Relaxed structures: F-43m InP(110) on Fm-3m K2Te(110)

2 cells of InP(110) on 1 of K2Te(110), with [001] along [1-10]; the film is strained by −2.3% and −2.3% in the plane and +1.9% along its normal. The learned potential PET-MAD placed the film on the substrate, for up to three pairs of terminations. DFT then relaxed up to 6 Å on each side of the interface, with the rest of the substrate held and the rest of the film rigid, and the same atoms of each slab alone.

The strained slab of F-43m InP(110) alone (22 In and 22 P atoms), relaxed in r2SCAN+rVV10:
44
Lattice="5.7496 0 0 0 8.1311 0 0 0 35.84" pbc="T T F"
P 3.615 3.088 7.062
P 3.615 7.153 7.062
In 4.882 1.055 7.741
In 4.883 5.121 7.741
In 2.433 3.087 9.339
In 2.433 7.152 9.339
P 0.943 1.054 9.471
P 0.944 5.119 9.471
P 3.787 3.087 11.527
P 3.787 7.152 11.527
In 5.279 1.054 11.589
In 5.279 5.119 11.589
P 0.946 1.053 13.678
In 2.427 3.085 13.678
P 0.946 5.118 13.678
In 2.427 7.15 13.678
In 5.302 1.052 15.799
P 3.82 3.086 15.799
In 5.302 5.117 15.799
P 3.82 7.151 15.799
P 0.946 1.053 17.919
In 2.427 3.085 17.919
P 0.946 5.118 17.919
In 2.427 7.15 17.919
In 5.302 1.052 20.04
P 3.82 3.086 20.04
In 5.302 5.117 20.04
P 3.82 7.151 20.04
P 0.946 1.053 22.161
In 2.427 3.085 22.161
P 0.946 5.118 22.161
In 2.427 7.15 22.161
In 5.279 1.055 24.244
In 5.279 5.121 24.244
P 3.789 3.087 24.305
P 3.789 7.153 24.305
P 0.938 1.054 26.367
P 0.938 5.12 26.367
In 2.42 3.087 26.482
In 2.42 7.152 26.482
In 4.881 1.058 28.089
In 4.881 5.124 28.089
P 3.62 3.09 28.761
P 3.62 7.155 28.761
